Relaxed structures: amorphous Ge34S33Te33

A learned potential made each cell by melting and quenching, and DFT then relaxed it at 0 K.

A cell of the glass, with its volume free (Ge34S33Te33), relaxed in r2SCAN+rVV10:
100
Lattice="14.5417 0 0 0 14.5417 0 0 0 14.5417" pbc="T T T"
Te 4.638 13.587 0.138
Ge 5.251 3.729 0.307
Te 13.343 2 0.434
Ge 6.798 6.29 0.541
S 7.468 4.095 0.615
Te 5.476 10.067 1.045
Ge 3.317 11.561 1.016
Te 13.554 6.239 1.108
S 14.502 10.09 1.087
Ge 2.608 2.218 1.526
Te 9.878 0.01 1.577
Ge 0.06 0.162 1.733
Te 11.413 10.203 1.72
S 1.75 4.253 1.825
Ge 11.018 6.946 1.896
Te 8.723 10.317 2.012
S 4.752 2.55 2.109
Ge 13.019 3.965 2.133
Te 10.388 4.102 2.281
S 6.964 6.958 2.664
S 3.146 7.788 2.902
Ge 0.339 11.371 2.9
S 1.767 0.805 3.021
Ge 5.261 8.418 3.002
S 13.54 13.201 2.976
S 2.536 11.785 3.1
Ge 8.922 12.65 3.138
Ge 1.342 3.966 4.086
S 13.726 3.296 4.164
S 11.538 7.087 4.197
Ge 11.857 9.254 4.164
Te 6.715 13.234 4.409
S 10.541 12.389 4.743
Te 10.484 0.981 4.81
S 0.947 6.04 4.921
Te 10.182 3.692 5.049
Ge 2.949 6.951 4.969
S 5.789 9.27 5.004
Te 14.22 9.985 5.013
S 4.768 5.666 5.22
Te 3.017 2.75 5.517
Te 9.889 10.271 5.697
Ge 8.087 0.425 5.771
Ge 6.052 7.299 6.128
Te 6.581 2.531 6.236
Te 8.557 6.715 6.306
Te 2.829 8.768 6.862
Te 12.239 5.726 7.211
Te 12.89 0.02 7.408
Te 4.679 14.462 7.516
Te 1.022 0.748 7.734
S 8.698 14.2 7.851
Te 13.185 8.166 7.989
S 7.235 10.723 8.081
Te 10.378 2.825 8.438
Ge 7.87 3.402 8.418
Ge 1.12 7.457 8.412
Te 1.635 4.881 8.454
Ge 9.309 11.566 8.505
Ge 7.617 5.914 8.631
Te 5.355 7.318 8.633
Te 3.594 12.157 8.738
Ge 6.801 0.091 9.023
Ge 11.495 5.003 9.642
Ge 5.865 11.412 9.729
S 13.288 11.463 9.849
S 9.46 6.628 9.868
Ge 12.976 13.685 9.851
S 6.959 2.08 10.049
S 1.822 8.646 10.199
Ge 0.357 0.71 10.28
S 10.929 14.191 10.649
S 6.774 13.232 10.749
Ge 0.802 4.565 10.908
Te 13.468 2.74 10.998
Ge 3.867 3.2 11.187
Te 9.689 10.38 11.22
Te 2.724 0.514 11.465
Te 5.352 9.804 11.647
S 6.924 4.835 11.658
S 13.988 6.152 11.679
Ge 8.875 5.821 11.916
Ge 0.6 8.026 11.953
Ge 13.668 11.138 12.02
Ge 10.557 12.646 12.24
S 1.318 11.432 12.259
S 2.322 4.313 12.499
S 13.187 9.033 12.464
Ge 7.876 2.949 12.78
Te 10.465 4.083 12.866
Ge 7.581 10.442 13.041
S 5.036 2.346 13.13
S 12.473 12.446 13.39
S 2.08 8.199 13.65
Te 8.535 7.772 13.709
Te 8.708 13.754 13.727
Ge 2.582 0.559 14.116
Ge 1.66 10.338 14.203
S 4.666 5.874 14.52
S 0.875 13.664 14.472

A cell of the glass, with its volume free (Ge34S33Te33), relaxed in r2SCAN+rVV10:
100
Lattice="14.4033 0 0 0 14.4033 0 0 0 14.4033" pbc="T T T"
Te 3.588 2.374 0.316
S 9.79 2.575 0.257
Te 0.833 13.515 0.422
S 2.305 6.085 0.461
Te 13.1 5.033 0.648
S 5.66 5.941 0.774
Ge 0.306 7.1 0.882
Ge 10.797 6.203 1.05
S 7.791 8.493 1.132
Ge 1.979 11.379 1.357
Ge 11.948 12.516 1.4
S 11.413 8.292 1.57
Te 9.338 11.983 1.812
Te 4.238 12.548 1.789
Ge 3.899 6.435 2.012
Ge 9.538 9.435 2.204
Te 6.681 2.609 2.268
Ge 9.258 3.133 2.381
Te 12.484 0.662 2.521
S 9.75 5.311 2.827
S 4.344 8.485 2.82
Ge 0.835 10.194 3.304
S 3.436 4.73 3.4
Te 0.564 7.604 3.397
Te 2.11 1.248 3.527
Ge 0.07 13.841 4.129
Te 10.407 1.544 4.16
Te 12.991 11.009 4.241
S 9.306 9.048 4.383
Ge 4.366 12.148 4.353
Te 6.982 11.118 4.473
Te 0.28 4.315 4.683
Ge 11.592 8.536 4.87
S 6.168 6.294 4.964
Ge 3.95 8.742 5.044
S 2.536 10.602 4.954
Ge 4.112 5.496 5.362
Ge 7.862 13.965 5.5
Te 12.307 5.23 5.609
Te 3.367 14.302 5.593
S 2.79 7.167 6.107
S 13.847 0.589 6.22
Ge 1.296 2.21 6.155
Ge 5.768 9.876 6.389
Te 7.732 2.181 6.922
Te 10.071 13.126 6.854
Te 4.228 3.607 7.079
Ge 6.883 6.51 7.082
S 11.291 9.312 7.069
Te 9.25 5.501 7.158
S 7.201 8.662 7.585
S 11.293 2.649 7.75
S 14.315 11.737 7.768
Te 6.104 14.122 7.803
Te 4.514 11.605 7.936
Ge 9.768 1.014 8.019
Ge 10.794 7.418 8.063
Ge 0.01 13.908 8.148
Te 12.944 5.962 8.247
S 0.314 3.046 8.712
Te 5.188 5.534 8.825
S 2.019 14.397 9.04
Ge 12.699 2.198 9.381
S 0.616 8.969 9.502
Te 8.319 11.029 9.585
S 12.797 14.366 9.603
Ge 14.05 10.921 9.855
S 9.732 7.831 9.985
Te 4.15 9.407 10.086
Ge 7.517 13.421 10.051
Ge 1.518 1.854 10.208
S 11.867 10.888 10.323
S 3.5 2.867 10.5
Te 9.336 0.77 10.558
Te 1.676 5.81 11.051
Ge 6.517 9.856 11.149
Ge 11.204 8.949 11.245
S 0.747 12.09 11.404
Ge 0.328 7.937 11.464
Te 12.475 3.38 11.662
S 12.598 7.263 11.698
Te 4.003 7.086 11.84
S 7.066 7.784 11.952
S 4.245 14.093 11.963
Te 6.617 3.334 12.233
Ge 6.355 13.385 12.257
Ge 4.39 1.869 12.35
Te 0.184 1.806 12.478
S 10.006 9.783 12.949
Ge 13.687 12.317 13.097
Te 11.447 13.499 13.244
Te 6.189 11.1 13.383
S 9.61 6.072 13.534
Ge 8.662 8.101 13.516
Ge 4.412 4.813 13.593
Ge 0.584 8.99 13.667
S 13.223 10.285 13.996
S 7.549 14.264 13.964
S 2.55 9.905 14.157
Ge 7.601 2.074 14.325

A cell of the glass, with its volume free (Ge34S33Te33), relaxed in r2SCAN+rVV10:
100
Lattice="14.4314 0 0 0 14.4314 0 0 0 14.4314" pbc="T T T"
S 1.364 11.669 0.306
S 1.708 3.173 0.419
S 13.883 0.241 0.576
S 9.309 2.136 0.727
S 12.57 3.314 0.687
Te 12.889 9.748 0.7
Te 11.402 12.094 0.811
Ge 12.819 5.531 0.922
Ge 10.63 8.4 1.105
Te 5.205 11.896 1.104
Ge 3.156 7.168 1.317
Ge 8.566 11.429 1.348
Te 6.015 7.74 1.358
S 5.849 0.821 1.559
S 6.604 4.26 1.703
S 10.825 6.248 1.661
Ge 0.838 13.325 1.727
Ge 7.491 2.227 2.003
S 2.669 0.051 2.305
Ge 1.906 2.147 2.403
Te 0.388 6.302 2.449
Ge 5.091 9.802 2.633
Ge 12.659 2.435 2.725
S 11.48 0.514 2.781
Te 2.54 9.364 2.922
Ge 6.258 13.476 2.876
Te 9.239 9.35 3.038
S 8.419 13.028 3.121
S 3.6 3.373 3.157
Ge 12.159 11.013 3.268
S 0.166 2.371 3.798
Te 14.372 12.413 3.915
S 11.292 3.569 4.13
S 8.025 1.947 4.161
Te 13.547 8.238 4.161
Ge 10.26 1.586 4.318
S 6.298 10.187 4.505
Ge 5.005 13.574 5.129
Ge 3.766 2.893 5.333
Te 3.407 7.754 5.441
S 3.391 11.982 5.414
Ge 11.231 8.859 5.706
S 3.517 0.737 5.882
Te 9.963 6.562 5.895
Ge 4.518 10.079 5.88
Ge 11.254 12.181 5.91
Te 5.859 4.197 6.089
Ge 12.433 5.535 6.072
S 2.059 4.024 6.249
Te 10.515 0.386 6.609
Te 7.102 13.284 6.692
Te 13.516 7.998 7.118
S 14.418 1.15 7.156
Ge 4.825 6.335 7.292
Te 8.953 3.564 7.518
S 12.999 12.093 7.478
Te 9.63 10.582 7.584
S 6.861 7.222 7.755
Ge 1.265 2.782 7.921
S 5.023 10.026 8.036
Ge 12.495 1.221 8.447
Te 11.627 3.941 8.359
Ge 5.654 12.14 8.475
Ge 7.984 5.616 8.813
S 0.07 4.394 8.962
Ge 11.72 11.121 9.026
S 4.083 13.466 9.181
Te 3.358 6.41 9.529
Te 8.217 0.962 9.634
Te 2.937 2.239 9.833
Te 1.091 10.35 9.778
Te 9.856 6.951 10.01
Te 13.077 9.122 10.189
S 6.719 4.468 10.301
Te 7.008 11.396 10.633
Te 0.471 12.853 10.699
Ge 0.994 3.645 10.905
Ge 5.267 5.921 11.144
Te 11.289 12.637 11.137
Ge 8.772 13.293 11.064
Te 9.936 2.283 11.331
Ge 5.063 13.427 11.372
S 6.351 7.882 11.594
Te 13.685 1.899 11.793
Ge 8.428 7.125 12.16
S 3.81 11.584 12.169
Te 1.239 5.875 12.374
Te 13 6.242 12.845
Ge 2.013 12.69 12.817
S 6.348 2.268 12.965
S 2.773 0.332 13.225
Ge 8.416 1.462 13.241
S 4.65 5.197 13.2
Te 9.625 9.156 13.199
S 8.298 13.657 13.27
Te 2.721 8.616 13.52
S 8.504 5.39 13.555
Ge 5.305 9.289 13.567
Ge 0.878 1.41 13.738
Ge 6.576 4.282 13.89

A cell of the glass, with its volume free (Ge34S33Te33), relaxed in r2SCAN+rVV10:
100
Lattice="14.5969 0 0 0 14.5969 0 0 0 14.5969" pbc="T T T"
S 12.166 2.508 0.011
S 1.084 2.672 0.439
Te 10.589 13.226 0.584
S 3.983 11.914 0.682
Te 8.391 2.58 0.892
Te 14.127 6.105 1.241
S 9.308 9.486 1.265
Ge 11.532 6.113 1.416
Te 3.094 6.088 1.593
Te 12.874 13.903 1.975
Ge 10.034 11.344 2.344
Ge 10.053 7.725 2.498
Te 1.09 10.089 2.64
Ge 2.837 12.086 2.616
S 1.897 14.152 2.679
Ge 8.913 4.03 3.022
Te 7.866 6.43 2.973
Te 5.264 9.313 3.05
Ge 2.884 8.246 3.111
Te 11.453 4.292 3.237
S 5.03 1.169 3.432
S 11.907 10.663 3.485
Te 8.458 12.664 3.925
Ge 3.047 4.965 3.963
Te 11.838 0.734 4.058
Ge 2.981 0.781 4.219
S 5.284 4.789 4.324
Te 1.497 2.913 4.477
Ge 11.013 8.754 4.488
Te 4.547 11.541 4.489
Ge 5.785 2.705 4.885
Te 8.336 2.488 5.043
S 13.102 8.04 5.073
Te 2.216 7.017 5.337
Ge 10.644 13.295 5.274
Te 14.449 12.679 5.526
Ge 12.161 11.393 5.947
Te 9.133 9.469 6.064
S 3.048 14.105 6.103
S 6.579 13.812 6.382
S 7.648 6.036 6.723
S 10.776 5.982 6.695
Ge 5.715 7.411 6.831
S 4.781 2.545 6.87
Ge 12.6 7.138 7.049
Te 0.947 10.603 6.97
S 10.111 14.473 7.144
Ge 4.831 0.351 7.2
Te 14.135 1.418 7.49
Te 11.837 2.888 7.476
S 14.315 5.976 7.935
Ge 9.24 7.379 7.853
Ge 8.116 14.018 8.017
S 4.649 5.767 8.245
Te 4.103 10.278 8.176
Ge 6.739 4.558 8.385
S 12.199 8.877 8.456
S 7.875 1.453 8.944
S 12.484 12.452 8.919
Ge 13.006 4.527 9.075
Te 6.531 9.069 9.054
Ge 14.506 11.449 9.231
S 4.481 0.015 9.365
S 7.942 12.362 9.431
Ge 13.644 14.337 9.42
Te 2.466 8.722 9.698
S 1.004 13.318 9.874
S 11.373 5.631 10.216
S 7.564 5.958 10.313
Ge 5.264 6.927 10.302
Ge 6.172 1.15 10.359
Ge 12.024 7.73 10.361
Te 1.884 2.268 10.92
Ge 14.051 3.12 10.886
S 5.438 3.19 10.929
S 10.101 8.512 11.315
Ge 9.041 13.382 11.281
Ge 14.15 10.196 11.385
Te 12.587 1.003 11.455
Te 9.494 2.862 11.61
S 13.823 7.981 11.619
Ge 7.27 4.267 11.787
Te 4.556 12.075 11.802
Ge 2.987 9.972 11.974
S 13.967 4.781 12.394
Ge 10.405 10.298 12.516
Te 6.864 14.531 12.499
Te 12.502 11.627 12.84
S 1.063 10.457 13.019
Te 8.189 11.373 12.98
Ge 1.781 1.354 13.353
Te 6.313 7.939 13.4
Te 3.565 8.048 13.623
S 1.052 13.814 13.553
Ge 3.246 13.329 13.721
S 3.911 0.885 13.877
Ge 10.278 3.576 13.979
S 10.558 5.773 14.009
Te 6.695 5.297 14.112
Ge 13.922 3.914 14.41

A cell of the glass, with its volume free (Ge34S33Te33), relaxed in r2SCAN+rVV10:
100
Lattice="14.438 0 0 0 14.438 0 0 0 14.438" pbc="T T T"
Te 13.891 1.514 0.001
Te 8.767 8.838 0.139
Te 2.712 14.188 0.248
Te 14.206 11.94 0.317
Te 9.892 2.416 0.386
S 6.375 1.315 0.487
Te 3.496 4.151 0.587
Te 12.661 5.672 0.704
Te 12.717 9.693 0.819
Te 3.945 11.784 0.87
Te 10.249 12.594 1.049
Ge 5.912 3.42 1.236
Ge 7.006 7.291 1.474
Te 7.713 12.866 2.051
Te 14.431 4.487 2.463
Te 1.881 7.931 2.502
Ge 13.67 1.768 2.694
Te 10.951 1.79 2.813
Te 5.879 9.654 2.934
S 8.684 6.586 2.986
Ge 13.988 9.087 2.98
Te 4.654 0.025 3.401
Te 6.905 2.873 3.627
S 9.75 9.879 3.585
S 12.432 7.668 3.832
Te 12.385 12.818 3.888
Te 2.146 11.982 4.125
Ge 7.371 5.311 4.201
Ge 7.846 11.14 4.163
S 5.319 6.15 4.467
Ge 14.2 11.036 4.524
S 3.064 3.362 4.556
Ge 13.418 5.797 4.58
Ge 2.364 1.088 4.675
Ge 5.625 8.285 5.09
S 11.702 4.683 5.426
Ge 10.215 9.148 5.667
Ge 5.547 13.944 5.725
S 7.728 14.436 5.855
Ge 10.282 6.415 5.956
Te 1.026 6.519 5.969
S 8.424 4.981 6.222
S 11.317 1.166 6.34
Ge 1.895 4.058 6.273
S 3.765 8.736 6.319
Ge 12.132 13.542 6.329
S 5.244 11.812 6.384
S 13.669 10.049 6.479
Ge 3.072 12.363 6.519
S 0.219 2.589 6.647
Te 7.571 9.004 6.702
Te 3.538 0.475 7.198
S 14.191 13.678 7.245
S 10.709 12.193 7.466
S 5.329 5.907 7.946
Ge 14.436 11.584 7.917
Ge 7.895 0.59 7.987
Ge 7.583 6.52 8.033
S 2.181 11.204 8.201
S 6.761 2.514 8.273
Ge 4.333 7.822 8.304
Ge 10.294 1.15 8.359
S 2.76 3.935 8.362
S 10.908 6.461 8.429
Ge 0.699 3.12 8.807
S 10.254 3.314 8.833
Ge 12.443 8.301 8.869
S 13.693 4.793 9.02
S 6.865 13.491 9.227
Te 9.924 9.182 9.593
S 5.432 9.367 9.553
Ge 11.462 12.497 9.565
S 2.595 7.58 9.716
Ge 8.213 3.295 9.83
S 11.642 0.255 9.914
S 13.401 11.354 9.884
S 0.553 1.535 10.314
Ge 10.339 6.709 10.789
Te 7.662 5.644 10.892
Ge 6.572 0.369 10.998
Ge 3.739 9.038 11.013
Ge 13.698 5.136 11.214
Te 4.535 2.042 11.28
S 8.42 1.62 11.357
Te 9.991 11.392 11.363
Te 13.231 7.648 11.509
Te 2.31 11.158 11.464
S 11.922 3.807 11.784
S 1.173 4.653 12.234
Te 7.324 8.706 12.22
Ge 1.567 2.364 12.279
S 6.053 13.348 12.591
Ge 4.793 5.068 12.788
Te 4.75 8.149 13.329
Te 10.007 14.167 13.368
Ge 4.864 0.624 13.468
Ge 12.201 3.413 13.947
Te 7.271 4.819 13.915
Ge 1.967 10.666 13.967
Te 1.554 8.079 14.211

A cell of the glass, with its volume free (Ge34S33Te33), relaxed in r2SCAN+rVV10:
100
Lattice="14.3627 0 0 0 14.3627 0 0 0 14.3627" pbc="T T T"
Te 8.891 5.161 0.347
Ge 6.623 10.118 0.28
Te 6.822 1.475 0.446
Ge 1.341 2.772 0.431
S 0.77 5.235 0.769
S 3.076 8.155 0.846
Te 12.023 10.687 0.812
Ge 8.858 7.811 1.123
S 4.695 12.811 1.139
S 1.209 12.234 1.198
Te 8.504 11.984 1.384
Ge 10.933 3.771 1.488
Ge 4.268 4.596 1.644
Ge 2.495 6.235 1.832
S 6.884 8.356 1.875
S 14.137 1.973 1.966
Te 3.409 2.293 2.18
S 6.247 5.233 2.429
Ge 13.812 11.609 2.495
Ge 3.017 12.234 2.461
S 10.466 8.139 2.699
S 12.148 4.995 2.838
Ge 7.641 1.313 2.94
Te 10.318 1.682 3.074
S 3.447 10.252 3.42
Te 7.402 13.177 3.642
S 1.505 6.484 3.816
Te 13.392 13.791 3.813
Te 14.27 9.437 3.884
S 9.069 4.924 4.089
Te 0.14 2.718 4.33
S 3.246 13.5 4.307
Ge 9.619 7.047 4.447
Ge 6.846 4.773 4.531
Ge 11.984 3.586 4.717
Te 6.194 2.282 4.948
S 4.722 7.819 4.911
Te 10.297 11.203 5.24
Ge 3.581 11.494 5.265
S 8.06 8.27 5.413
Ge 2.996 6.563 5.464
Ge 12.231 9.492 5.478
S 11.607 7.14 5.721
Ge 6.435 6.796 5.938
Te 12.401 12.718 6.145
S 5.579 11.043 6.154
S 3.632 4.593 6.314
Ge 8.882 1.788 6.482
S 1.93 11.049 6.674
S 8.256 13.962 6.812
S 1.12 0.156 7.035
S 1.725 7.277 7.171
Te 14.318 3.686 7.459
S 9.537 5.11 7.506
S 12.908 9.469 7.637
Te 11.331 1.606 7.926
Ge 2.088 5.175 7.886
Ge 11.641 7.67 8.051
Ge 2.122 12.797 8.071
S 6.291 6.87 8.15
Ge 5.273 11.447 8.326
S 4.258 13.437 8.483
Ge 1.165 1.703 8.658
Te 7.58 2.884 8.684
Ge 8.426 6.509 8.832
S 9.671 8.403 8.804
Ge 8.475 13.598 8.982
Te 3.632 2.311 9.113
Te 7.707 11.109 9.169
S 4.091 9.828 9.345
Ge 10.147 3.694 9.404
Te 10.999 13.775 9.626
Te 12.786 6.156 9.798
Te 0.676 11.785 9.94
Te 2.857 4.739 10.317
Te 6.872 0.781 10.352
S 14.196 1.346 10.448
Te 7.71 5.717 11.177
Te 12.57 10.088 11.357
Ge 4.569 10.223 11.504
Ge 0.583 13.849 11.496
Te 1.624 7.495 11.592
Ge 11.308 7.558 11.766
Te 6.191 12.192 12.052
Ge 10.085 5.17 12.238
Te 10.1 2.365 12.303
S 5.414 8.297 12.298
Te 2.696 0.435 12.732
S 2.85 10.773 12.844
Ge 11.58 12.228 12.847
Ge 14.296 5.625 12.855
Ge 3.633 7.267 13.211
S 13.551 13.465 13.165
Te 4.652 4.857 13.429
Te 9.043 9.37 13.432
Ge 3.962 12.653 13.388
Ge 13.951 9.28 13.618
S 12.7 7.184 13.69
Te 12.323 2.636 13.95
Te 9.036 0.018 14.013
